Relaxed structures: Cu3Ni on amorphous SiO2

The learned potential PET-MAD made the oxide and the electrode by melting and quenching. DFT then relaxed the atoms toward forces of 0.1 eV/Å.

A periodic stack of oxide and electrode (Cu79Ni26O68Si34), relaxed in r2SCAN:
207
Lattice="10.5 0 0 0 10.5 0 0 0 26.8177" pbc="T T T"
O 6.315 4.496 0.204
Si 1.221 6.2 0.263
O 1.768 1.919 0.595
Si 0.858 3.287 0.677
O 7.913 9.876 0.658
O 5.15 8.219 0.81
O 1.469 4.747 0.947
O 1.381 9.818 0.976
O 0.719 7.276 1.369
Si 6.147 5.283 1.603
O 4.618 5.84 1.62
O 7.372 6.411 1.729
O 10.193 3.161 1.816
Si 4.456 7.419 2.042
Si 1.482 8.562 2.008
Si 8.041 10.272 2.19
O 6.951 0.995 2.327
O 2.979 8.039 2.265
O 9.559 0.302 2.472
O 6.617 4.612 3.043
O 7.741 9.08 3.239
Si 9.981 3.77 3.309
Si 7.735 5.86 3.264
O 9.234 5.193 3.357
O 5.271 7.466 3.404
O 0.805 9.088 3.405
Si 6.026 0.792 3.622
Si 0.084 0.015 3.688
O 1.257 1.164 3.842
O 5.501 9.809 3.786
O 4.755 1.776 3.902
O 0.979 3.797 4.012
Si 6.444 8.374 4.115
O 9.127 2.71 4.21
O 7.461 6.954 4.399
Si 1.438 2.465 4.812
O 7.064 1.151 4.853
O 9.711 0.208 5.08
Si 4.263 1.709 5.445
Si 9.387 1.765 5.496
O 2.885 2.54 5.511
O 6.049 8.519 5.797
O 4.195 0.178 6.028
O 0.36 2.281 6.059
Si 6.826 1.519 6.397
O 5.44 2.42 6.411
O 8.336 2.059 6.737
Si 5.236 9.559 6.826
O 6.554 0.122 7.158
Cu 0.701 8.984 7.293
Cu 6.372 7.27 7.523
Cu 2.938 10.242 7.999
Cu 0.728 1.881 8.063
Cu 4.122 6.282 8.105
Cu 2.458 3.695 8.228
Ni 0.222 6.743 8.184
Cu 4.71 2.599 8.506
Ni 2.403 7.958 8.53
Cu 6.365 4.573 8.661
Ni 4.681 8.656 8.747
Cu 8.213 6.396 8.859
Ni 7.186 0.134 8.99
Ni 8.863 2.024 9.007
Cu 9.51 8.533 9.028
Cu 0.034 4.053 9.078
Cu 0.791 10.261 9.273
Cu 1.929 5.721 9.355
Cu 2.639 1.589 9.487
Ni 4.903 0.429 9.71
Ni 4.149 4.577 9.723
Cu 5.905 6.644 9.795
Ni 6.624 2.31 9.939
Cu 8.305 4.207 10.121
Ni 7.393 8.511 10.105
Cu 10.036 6.111 10.398
Cu 2.897 9.817 10.447
Ni 9.096 10.479 10.355
Ni 0.269 1.832 10.464
Cu 3.635 6.87 10.506
Cu 1.11 8.021 10.521
Cu 1.998 3.685 10.662
Ni 4.4 2.456 10.961
Ni 5.193 8.766 11.084
Cu 6.1 4.447 11.169
Cu 6.837 0.17 11.332
Ni 7.769 6.343 11.376
Cu 8.544 2.106 11.495
Cu 9.378 8.292 11.564
Cu 10.239 3.978 11.651
Cu 1.556 5.946 11.839
Ni 0.595 10.192 11.772
Cu 2.261 1.626 11.911
Cu 3.827 4.485 12.12
Cu 4.543 0.288 12.206
Cu 3.025 8.293 12.201
Cu 5.455 6.618 12.289
Cu 6.315 2.33 12.469
Cu 7.144 8.499 12.584
Ni 8.012 4.231 12.694
Cu 8.853 10.438 12.811
Cu 9.703 6.12 12.887
Cu 0.016 1.827 12.977
Cu 0.826 8.099 13.113
Cu 1.687 3.822 13.157
Cu 2.466 10.259 13.348
Ni 4.075 2.319 13.415
Cu 3.334 6.327 13.493
Ni 4.923 8.714 13.598
Cu 5.739 4.487 13.67
Cu 6.564 0.182 13.8
Cu 7.44 6.369 13.874
Ni 8.253 2.111 14.012
Cu 9.121 8.282 14.134
Cu 9.94 3.991 14.197
Ni 0.288 10.229 14.325
Cu 1.124 5.968 14.422
Cu 1.931 1.805 14.517
Cu 3.527 4.25 14.695
Cu 2.782 8.278 14.713
Ni 4.34 0.246 14.767
Cu 5.215 6.651 14.926
Cu 6.007 2.352 14.97
Ni 7.696 4.253 15.149
Cu 6.881 8.54 15.116
Cu 8.55 10.466 15.288
Ni 9.367 6.154 15.425
Cu 10.197 1.858 15.553
Cu 0.564 8.127 15.667
Cu 1.368 3.891 15.771
Cu 2.218 10.288 15.91
Cu 3.803 2.211 15.976
Cu 3.033 6.181 16.052
Cu 5.419 4.523 16.19
Cu 4.635 8.775 16.185
Cu 6.245 0.261 16.31
Ni 7.132 6.404 16.411
Ni 7.931 2.142 16.502
Cu 9.62 3.977 16.682
Cu 8.874 8.232 16.73
Cu 0 10.238 16.838
Cu 0.771 6.037 16.953
Cu 1.655 1.842 17.106
Cu 2.47 8.228 17.265
Cu 4.008 0.314 17.425
Cu 3.21 3.999 17.362
Cu 4.93 6.749 17.503
Cu 5.652 2.406 17.582
Ni 7.33 4.197 17.552
Cu 6.637 8.55 17.618
Cu 8.241 10.481 17.69
Cu 8.961 6.012 17.874
Cu 2.813 6.076 18.47
Cu 5.162 4.644 18.599
Cu 6.065 0.242 18.68
O 9.37 4.563 19.665
O 1.321 3.102 20.036
O 1.308 5.834 20.051
Si 0.428 4.435 20.293
O 2.531 0.674 21.032
O 2.521 8.321 21.112
Si 8.766 4.838 21.233
Si 1.61 2.03 21.268
O 8.675 6.447 21.331
Si 1.978 6.762 21.309
O 9.671 8.844 21.348
O 0.119 1.292 21.395
O 7.448 4.121 21.809
O 10.247 4.361 21.817
O 3.112 5.698 21.79
Si 2.401 9.778 21.92
Si 10.088 10.326 21.963
Si 9.677 7.421 22.169
O 0.711 6.905 22.274
O 2.362 3.072 22.362
O 8.642 0.168 22.567
O 4.878 3.84 22.592
Si 3.339 4.375 22.749
O 0.961 9.853 22.713
Si 6.434 3.556 22.989
O 3.446 9.941 23.136
O 6.778 1.968 23.176
Si 8.065 1.133 23.706
O 9.185 7.25 23.694
O 9.301 2.135 24.076
O 3.086 5.094 24.213
O 6.716 4.272 24.394
O 2.581 7.875 24.36
Si 3.029 9.447 24.635
O 7.809 0.209 25.001
Si 3.27 6.521 25.006
O 4.837 6.859 25.24
Si 9.348 6.923 25.278
O 1.983 10.465 25.375
O 4.36 9.451 25.53
O 6.787 8.439 25.561
Si 9.594 2.342 25.653
O 8.271 5.797 25.733
Si 7.418 4.422 25.848
O 0.249 6.286 25.787
O 9.287 8.436 25.877
O 0.257 3.403 25.981
Si 5.284 8.218 26.03
Si 7.996 9.412 25.971
O 8.241 3.054 26.205
O 10.176 0.928 26.289
O 2.686 6.522 26.506
Si 1.223 0.513 26.721

A periodic stack of oxide and electrode (Cu79Ni26O68Si34), relaxed in r2SCAN:
207
Lattice="10.5 0 0 0 10.5 0 0 0 25.0718" pbc="T T T"
Si 6.278 5.113 0.172
O 8.684 2.928 0.315
Si 3.504 6.217 0.311
O 5.098 10.007 0.636
O 2.692 4.845 0.686
O 5.035 5.961 0.697
O 7.662 10.166 0.745
Si 3.776 0.471 0.758
Si 0.01 7.367 0.752
O 8.886 7.459 0.793
O 0.353 5.791 0.893
O 0.622 3.105 1.149
O 2.483 10.058 1.07
O 3.04 7.464 1.198
O 7.414 5.205 1.333
Si 1.276 4.585 1.43
Si 9.619 2.612 1.598
Si 8.076 6.569 1.881
O 0.734 8.275 1.912
Si 2.311 8.699 1.909
O 3.87 1.581 1.957
O 9.455 1.036 2.065
Si 7.977 0.302 2.199
O 7.007 1.564 2.504
O 6.886 7.424 2.552
O 9.141 3.561 2.817
O 1.383 4.628 3.048
O 9.232 6.329 2.98
O 5.341 3.415 3.285
O 3.061 9.038 3.33
Si 4.136 2.273 3.404
O 7.66 9.74 3.413
Si 6.474 2.327 3.819
O 3.124 6.54 3.853
Si 6.991 8.31 3.897
O 2.779 2.712 4.158
Si 3.789 7.981 4.341
O 5.189 1.35 4.373
Si 9.135 3.585 4.437
Si 1.566 3.777 4.421
O 5.407 8.272 4.435
Si 9.338 6.542 4.572
O 7.724 2.764 4.769
O 0.15 3.044 4.82
O 0.392 6.971 4.911
O 8.114 7.611 4.907
O 9.001 5.047 5.133
Si 1.973 6.52 5.077
O 1.926 4.941 5.527
O 2.853 7.824 5.756
Cu 4.927 0.357 6.226
Cu 7.142 0.022 7.406
Cu 5.477 8.734 7.446
Cu 3.131 9.306 7.433
Cu 3.033 1.393 7.522
Cu 5.347 2.378 7.591
Cu 0.916 10.397 7.619
Cu 7.698 7.764 7.812
Cu 9.396 1.295 8.187
Cu 7.638 3.077 8.243
Cu 3.307 3.747 8.293
Cu 1.397 5.45 8.307
Cu 5.563 4.633 8.416
Cu 4.926 0.304 8.628
Cu 9.879 6.886 8.716
Cu 7.958 5.465 8.776
Ni 8.854 9.486 8.846
Ni 1.151 1.986 8.921
Ni 5.828 6.909 8.977
Ni 3.525 6.285 9.114
Cu 1.64 8.053 9.129
Cu 10.007 3.939 9.158
Ni 2.6 0.025 9.461
Ni 7.335 1.016 9.518
Ni 6.504 9.212 9.577
Cu 4.083 8.634 9.765
Ni 0.293 10.267 9.833
Ni 5.786 2.699 9.958
Ni 3.504 2.073 10.114
Ni 1.802 3.856 10.155
Ni 7.75 7.443 10.385
Cu 9.549 1.628 10.579
Cu 8.091 3.473 10.617
Cu 4.147 4.5 10.552
Ni 6.524 5.2 10.597
Cu 0.866 6.032 10.55
Cu 10.02 8.191 10.705
Ni 5.294 0.356 10.947
Cu 8.346 9.943 11.118
Ni 1.365 1.428 11.228
Cu 9.131 5.698 11.218
Cu 5.23 7.015 11.268
Ni 1.953 9.286 11.28
Cu 2.869 6.988 11.413
Cu 0.02 3.694 11.733
Cu 7.242 1.549 11.864
Cu 2.749 3.2 12.223
Cu 5.909 3.523 12.177
Cu 6.549 8.85 12.218
Cu 4.099 8.999 12.343
Cu 10.415 10.161 12.308
Cu 3.358 0.787 12.364
Cu 7.249 6.354 12.606
Ni 0.756 7.618 12.556
Cu 4.095 5.196 12.835
Cu 1.556 5.332 12.862
Cu 9.493 1.885 13.048
Cu 8.293 4.067 12.995
Cu 8.882 8.225 13.112
Cu 5.586 0.367 13.352
Cu 1.387 1.607 13.64
Ni 1.888 9.684 13.605
Cu 8.061 10.479 13.552
Cu 5.249 7.245 13.724
Cu 4.524 2.505 13.8
Cu 9.692 6.015 13.765
Cu 2.769 7.404 13.917
Cu 7.037 2.281 14.227
Ni 0.073 3.785 14.205
Cu 6.114 4.731 14.246
Cu 2.495 3.652 14.592
Cu 10.209 10.493 14.687
Cu 0.461 8.051 14.834
Cu 6.517 9.104 14.802
Cu 3.992 9.473 14.762
Cu 7.476 6.771 14.961
Cu 3.914 5.639 15.157
Cu 1.372 5.784 15.316
Cu 8.329 4.492 15.416
Ni 3.177 1.367 15.534
Cu 9.164 2.262 15.515
Cu 5.496 0.899 15.782
Cu 8.766 8.75 15.79
Ni 7.82 0.445 15.9
Cu 0.927 2.007 15.954
Cu 4.671 3.458 15.985
Ni 1.728 9.941 15.986
Cu 5.181 7.53 16.113
Cu 9.586 6.41 16.298
Ni 2.713 7.707 16.422
Cu 6.917 2.779 16.604
Cu 0.036 4.173 16.606
Cu 6.196 5.265 16.603
Cu 2.45 3.641 17.021
Cu 10.107 0.201 17.051
Ni 3.896 10.03 17.055
Cu 0.276 8.291 17.198
Cu 7.418 7.343 17.313
Cu 6.31 9.512 17.256
Cu 3.836 5.715 17.474
Ni 2.052 0.963 17.744
Ni 4.24 1.885 17.665
Cu 1.355 6.039 17.736
Cu 4.471 8.065 18.293
Cu 2.166 9.072 18.335
O 7.101 10.477 19.058
O 9.138 1.607 19.406
O 1.546 1.809 19.574
Si 6.469 8.886 19.636
O 6.08 7.162 19.658
O 4.219 2.417 19.815
Si 7.641 1.188 19.972
O 6.793 2.585 19.953
O 1.173 5.771 20.01
Si 10.497 1.921 20.197
O 5.313 4.788 20.474
Si 2.824 2.105 20.6
Si 5.457 3.187 20.62
O 10.393 3.457 20.762
O 7.721 8.667 20.845
Si 6.06 6.172 20.944
O 5.533 9.569 20.92
Si 1.112 4.471 21.085
O 0.095 0.78 21.311
O 2.412 3.526 21.278
Si 1.373 6.811 21.319
O 2.878 7.35 21.338
O 7.578 0.671 21.538
O 7.514 5.657 21.487
O 3.07 0.938 21.673
O 0.413 8.046 21.693
Si 6.907 9.686 21.837
O 5.284 6.991 22.13
O 5.242 2.798 22.197
O 1.092 5.527 22.334
Si 3.863 7.606 22.603
Si 10.482 0.558 22.887
O 7.637 2.966 22.982
Si 8.183 5.816 22.956
O 8.835 7.262 23.037
O 3.686 9.181 23.04
Si 2.966 0.144 23.084
Si 10.06 8.261 23.07
O 9.509 9.793 23.171
O 1.397 0.023 23.424
O 9.303 4.7 23.419
O 6.674 9.386 23.433
O 10.092 2.011 23.482
Si 6.154 2.67 23.529
Si 8.995 3.153 23.814
O 3.38 6.667 23.837
O 6.949 5.819 23.978
O 6.213 1.245 24.216
O 3.547 1.049 24.32
O 0.473 7.922 24.373
O 5.751 3.671 24.741
Si 6.423 10.269 24.778

A periodic stack of oxide and electrode (Cu79Ni26O68Si34), relaxed in r2SCAN:
207
Lattice="10.5 0 0 0 10.5 0 0 0 26.9518" pbc="T T T"
Si 7.281 9.536 0.004
O 2.185 7.756 0.153
O 6.794 8.037 0.37
O 5.412 5.722 0.474
Si 3.34 8.769 0.662
Si 5.188 4.19 0.949
O 9.293 4.302 1.145
O 6.659 3.576 1.207
Si 0.155 5.194 1.179
Si 5.818 7.098 1.24
O 7.12 0.021 1.275
O 1.503 4.343 1.468
O 4.452 7.931 1.492
O 2.775 9.933 1.621
Si 8.082 3.613 1.98
O 2.497 2.039 2.119
O 4.134 4.172 2.193
O 8.515 2.088 2.262
Si 2.608 3.625 2.401
O 10.448 6.29 2.352
Si 7.902 0.621 2.545
O 6.626 6.689 2.588
Si 2.506 0.548 2.744
O 9.104 10.099 2.864
O 1.091 0.227 3.43
O 7.792 4.413 3.365
O 6.894 0.742 3.8
Si 7.324 5.898 3.821
O 3.643 0.545 3.895
O 2.286 3.974 3.948
Si 10.261 6.785 3.876
Si 10.318 9.88 3.901
O 0.178 8.33 3.978
O 8.695 6.626 4.319
O 4.81 8.05 4.578
O 0.83 6.018 4.82
O 10.475 2.433 4.966
O 6.176 5.788 4.985
Si 2.062 5.037 5.147
Si 6.657 0.829 5.395
O 3.475 5.798 5.427
Si 4.856 6.626 5.413
O 9.839 10.392 5.371
Si 3.78 0.883 5.472
O 5.243 1.603 5.663
Si 9.572 1.394 5.897
O 6.446 9.796 5.944
O 2.501 1.712 5.979
Si 5.069 8.934 5.957
O 7.97 1.566 6.056
Si 1.153 2.578 6.144
O 3.854 9.953 6.258
O 1.589 4.107 6.403
O 5.063 7.513 6.841
O 0.076 1.793 7.184
Cu 4.372 7.228 8.847
Ni 4.609 2.386 9.118
Cu 8.538 5.012 9.127
Cu 10.41 2.078 9.175
Cu 7.956 1.287 9.411
Cu 4 4.752 9.438
Cu 5.642 0.196 9.497
Ni 6.587 3.461 9.482
Cu 10.443 6.827 9.612
Cu 6.216 5.824 9.685
Cu 8.065 7.361 9.795
Ni 2.354 2.861 9.967
Cu 9.867 10.046 9.969
Cu 2.468 6.568 10.113
Ni 3.591 9.337 10.108
Cu 1.659 0.488 10.248
Ni 0.406 4.427 10.182
Cu 7.511 9.565 10.452
Ni 8.76 3.213 10.65
Cu 5.634 8.036 10.678
Cu 1.263 8.63 10.713
Ni 3.842 1.093 10.788
Ni 6.503 1.866 11.27
Cu 4.65 3.431 11.325
Ni 9.117 5.709 11.3
Cu 0.253 2.132 11.429
Cu 6.949 4.519 11.592
Cu 2.422 4.609 11.621
Cu 8.671 0.721 11.723
Cu 4.604 5.945 11.661
Ni 9.505 8.191 11.66
Ni 0.789 6.405 11.822
Cu 5.339 10.055 11.87
Cu 3.289 8.045 12.008
Cu 7.286 6.95 12.142
Cu 0.365 10.325 12.341
Cu 2.439 2.313 12.354
Cu 10.492 4.212 12.584
Cu 7.5 9.19 12.868
Cu 2.829 10.341 12.872
Ni 4.645 1.639 12.953
Cu 8.637 2.698 13.02
Ni 1.135 8.235 13.215
Cu 5.301 7.874 13.326
Ni 6.865 0.947 13.438
Cu 2.643 6.213 13.443
Ni 6.335 3.229 13.469
Cu 4.076 4.04 13.63
Cu 8.38 5.168 13.599
Cu 6.001 5.568 13.665
Cu 0.507 1.937 13.832
Cu 9.143 0.337 14.113
Cu 1.738 4.082 14.195
Cu 9.432 8.365 14.169
Cu 4.964 10.132 14.239
Cu 0.12 6.099 14.267
Ni 3.14 8.349 14.488
Cu 2.869 1.825 14.693
Cu 1.094 10.254 14.747
Ni 9.841 3.708 14.936
Cu 7.336 7.251 14.865
Cu 4.333 6.209 15.218
Cu 7.219 9.812 15.177
Cu 5.223 1.849 15.287
Cu 7.727 2.397 15.289
Cu 5.869 4.236 15.749
Cu 0.97 8.052 15.69
Cu 5.254 8.357 15.829
Ni 2.029 5.886 15.861
Cu 3.299 10.303 15.909
Ni 3.512 3.96 15.998
Cu 9.942 1.51 16.085
Cu 8.118 5.041 16.062
Ni 1.358 2.912 16.22
Cu 9.665 9.568 16.345
Cu 9.353 7.075 16.382
Cu 0.069 4.845 16.828
Cu 3.037 8.154 16.906
Cu 6.182 6.378 17.006
Cu 5.474 10.467 17.046
Cu 7.882 0.628 17.056
Ni 1.39 0.65 17.053
Ni 7.37 8.524 17.093
Cu 3.494 1.893 17.264
Cu 6.288 2.402 17.325
Cu 8.822 3.164 17.468
Cu 3.729 6.023 17.627
Cu 1.075 6.778 17.895
Cu 2.154 4.298 18.01
Ni 4.622 3.849 18.201
Ni 1.119 9.167 18.226
Ni 6.933 4.488 18.263
Cu 0.474 2.548 18.424
Cu 9.026 5.6 18.401
Cu 5.166 8.269 18.377
Cu 3.371 10.147 18.41
Cu 9.785 0.407 18.46
Cu 9.367 8.459 18.486
Cu 7.023 9.975 18.986
Cu 5.12 1.378 19.108
Cu 7.674 1.908 19.202
Cu 7.19 7.237 19.172
Cu 2.922 7.77 19.258
Cu 5.251 5.841 19.414
O 9.064 6.984 19.867
Ni 5.945 3.467 20.104
Si 0.731 9.343 20.374
O 0.875 2.649 20.759
O 1.81 0.01 21.023
O 0.255 5.32 20.994
Si 10.03 6.78 21.133
O 9.793 9.897 21.089
O 0.731 7.881 21.233
Si 0.118 3.851 21.607
Si 1.479 1.419 21.724
O 9.071 3.437 21.691
O 6.494 3.266 22.093
O 8.147 0.976 22.283
Si 7.972 2.548 22.439
O 9.047 6.773 22.437
Si 9.518 0.117 22.494
O 2.699 2.196 22.494
O 3.649 7.468 22.477
O 6.497 7.784 22.698
O 0.271 1.115 22.798
O 3.217 4.886 22.969
O 0.798 3.884 23.092
Si 7.721 6.892 23.333
Si 5.001 7.961 23.307
Si 2.358 3.551 23.359
Si 6.567 3.954 23.641
O 7.045 5.462 23.623
Si 3.314 6.346 23.668
O 4.809 9.479 23.812
O 9.307 9.675 23.769
O 7.83 2.982 24.025
O 5.249 3.708 24.478
O 4.695 6.804 24.47
O 2.086 6.483 24.709
O 8.205 7.538 24.739
O 2.715 3.22 24.903
O 4.442 1.25 25.066
Si 9.282 8.712 25.054
Si 4.89 10.223 25.241
Si 4.218 2.807 25.335
O 0.264 8.171 25.331
O 6.409 10.166 25.759
Si 1.249 7.076 25.97
O 3.945 9.478 26.304
O 8.798 9.467 26.407
O 0.378 5.92 26.703
O 4.451 3.216 26.858

A periodic stack of oxide and electrode (Cu79Ni26O68Si34), relaxed in r2SCAN:
207
Lattice="10.5 0 0 0 10.5 0 0 0 27.6792" pbc="T T T"
O 5.293 1.847 0.153
O 8.232 8.67 0.746
Si 9.616 7.83 0.86
Si 6.752 9.218 1.038
O 3.204 0.604 1.125
Si 5.875 1.654 1.646
O 0.074 8.895 1.57
O 6.638 0.227 1.71
O 9.836 6.454 1.727
O 6.213 8.064 2.011
O 6.526 3.079 2.198
O 0.983 0.624 2.25
O 1.991 6.247 2.31
O 4.237 4.68 2.475
Si 2.553 0.966 2.592
O 4.591 1.923 2.72
Si 0.449 5.914 2.795
Si 0.024 9.965 2.753
O 0.366 4.315 3.037
Si 5.144 3.467 3.052
Si 3.351 5.9 3.137
O 9.066 0.06 3.238
O 2.165 2.416 3.294
O 4.32 7.163 3.386
Si 5.847 7.67 3.503
O 3.125 10.385 3.686
Si 0.832 3.077 3.983
O 0.637 9.267 4.069
O 6.789 6.531 4.237
O 0.127 6.602 4.223
O 9.962 2.253 4.272
O 6.078 9.008 4.398
Si 8.984 0.996 4.592
O 5.345 3.721 4.617
O 2.857 5.489 4.599
O 7.432 1.418 4.972
Si 3.411 10.358 5.286
O 4.548 1.05 5.44
O 1.407 3.496 5.454
Si 0.511 9.662 5.629
O 9.716 0.148 5.794
Si 7.207 6.407 5.822
Si 10.432 6.702 5.817
Si 2.289 4.769 5.912
Si 6.101 1.254 5.955
O 8.826 6.313 6.044
Si 5.784 9.007 6.01
O 4.15 9.069 6.003
O 1.934 10.387 6.018
Si 5.259 4.001 6.214
O 0.18 8.231 6.345
O 6.385 5.158 6.497
O 1.133 5.798 6.524
O 6.559 7.709 6.576
O 3.716 4.346 6.663
O 6.402 10.339 6.711
O 5.902 2.618 6.866
Cu 8.938 7.676 8.646
Cu 7.058 5.666 8.808
Cu 0.716 6.839 8.827
Cu 6.131 2.154 9.076
Cu 9.443 5.329 9.361
Cu 6.632 10.251 9.515
Cu 2.653 0.158 9.582
Cu 2.992 6.759 9.64
Cu 4.73 8.498 9.556
Ni 7.927 3.595 9.785
Ni 0.784 8.926 9.849
Ni 8.471 1.397 9.853
Ni 1.257 4.831 9.952
Ni 1.931 2.502 10.098
Cu 3.567 4.401 10.13
Cu 7.031 7.864 10.148
Cu 8.951 9.575 10.215
Ni 0.304 0.72 10.342
Ni 10.168 3.022 10.328
Ni 5.267 6.204 10.339
Ni 4.162 2.096 10.549
Cu 5.849 3.882 10.864
Ni 9.363 7.344 10.902
Ni 4.668 10.385 11.004
Ni 7.607 5.551 11.07
Ni 2.841 8.764 11.101
Ni 6.547 1.583 11.317
Cu 1.185 6.924 11.283
Cu 9.977 5.005 11.699
Cu 2.416 0.808 11.853
Cu 6.863 9.735 11.87
Cu 8.896 0.716 12.039
Cu 3.461 6.226 12.014
Cu 5.123 8.029 11.97
Cu 1.662 3.841 12.065
Ni 0.448 9.48 12.086
Cu 8.4 3.095 12.156
Cu 4.032 3.78 12.5
Ni 5.721 5.597 12.627
Cu 7.436 7.357 12.574
Cu 0.295 1.955 12.657
Ni 4.712 1.504 12.839
Cu 10.062 6.934 13.131
Cu 8.859 9.108 13.065
Cu 3.81 9.771 13.205
Cu 2.075 8.092 13.281
Cu 8.081 5.152 13.428
Cu 6.249 3.34 13.504
Cu 1.668 5.747 13.479
Cu 7.042 0.963 13.678
Cu 2.546 2.326 13.833
Cu 10.344 4.152 13.94
Cu 1.451 0.124 13.983
Cu 4.294 7.597 14.25
Cu 6.336 9.016 14.171
Cu 9.381 0.422 14.508
Cu 4.083 5.181 14.453
Cu 6.424 6.563 14.657
Cu 0.224 8.65 14.72
Cu 8.473 2.905 14.754
Cu 8.584 7.549 14.897
Cu 4.839 0.491 14.963
Cu 0.52 2.114 15.241
Ni 1.877 4.263 15.28
Cu 0.149 6.146 15.436
Cu 4.159 2.927 15.531
Cu 2.677 9.111 15.469
Ni 6.065 4.534 15.746
Cu 2.497 6.687 15.662
Cu 6.452 2.164 15.814
Cu 8.389 5.302 15.783
Cu 2.696 1.003 16.043
Cu 7.077 10.406 15.989
Cu 0.586 10.371 16.338
Ni 4.951 6.622 16.492
Cu 7.034 7.903 16.633
Cu 4.854 9.112 16.582
Cu 9.073 9.219 16.64
Cu 9.006 1.406 16.707
Cu 10.237 3.849 16.658
Ni 3.532 4.875 16.94
Ni 0.882 8.027 16.984
Cu 2.116 3 17.208
Ni 7.828 3.553 17.207
Cu 4.831 1.005 17.321
Ni 9.307 6.909 17.307
Cu 5.353 3.411 17.737
Cu 1.196 5.633 17.656
Cu 7.015 5.803 17.847
Cu 2.449 9.784 17.816
Cu 3.151 7.408 17.9
Cu 0.594 1.402 18.092
Ni 6.835 9.656 18.206
Cu 7.056 1.51 18.281
Ni 5.523 7.771 18.492
Cu 9.251 4.958 18.636
Cu 9.079 0.029 18.691
Cu 4.833 5.554 18.82
Cu 2.88 1.372 18.902
Cu 9.145 2.548 18.96
Cu 4.544 9.939 19.047
Cu 0.821 3.635 19.095
Cu 3.32 3.725 19.147
Cu 6.985 3.844 19.419
Cu 5.092 1.934 19.625
O 9.592 9.211 20.272
O 1.967 8.244 20.812
O 7.563 7.602 21.091
Si 0.563 9 21.105
O 0.999 0.039 21.322
O 4.784 8.095 21.34
O 3.236 6.057 21.528
Si 8.719 8.636 21.584
Si 3.213 7.669 21.683
O 5.813 5.669 21.807
Si 6.143 7.276 21.833
O 1.567 2.427 22.22
O 10.182 8.196 22.265
Si 4.355 5.288 22.434
O 3.844 3.764 22.489
Si 1.085 0.945 22.629
O 7.992 9.574 22.716
Si 2.389 3.46 23.155
O 2.948 7.993 23.264
O 6.386 7.686 23.39
O 1.519 4.806 23.479
O 10.229 0.88 23.583
O 1.982 0.206 23.811
O 4.358 5.912 23.944
Si 7.268 8.887 24.024
O 2.659 2.758 24.578
Si 3.514 7.166 24.558
Si 0.66 0.238 24.805
O 10.383 6.493 24.756
Si 1.143 5.478 24.927
O 6.253 9.84 24.863
O 8.395 8.256 25.004
O 0.27 9.264 25.318
O 2.339 6.463 25.428
Si 9.899 7.883 25.473
O 4.322 8.157 25.535
O 0.812 1.397 25.946
Si 1.763 2.74 25.923
O 0.983 4.187 25.956
Si 5.108 9.495 25.985
O 4.038 0.197 26.266
O 9.999 7.481 27.03
O 2.839 2.524 27.105
O 5.88 9.218 27.374
Si 3.809 1.277 27.465
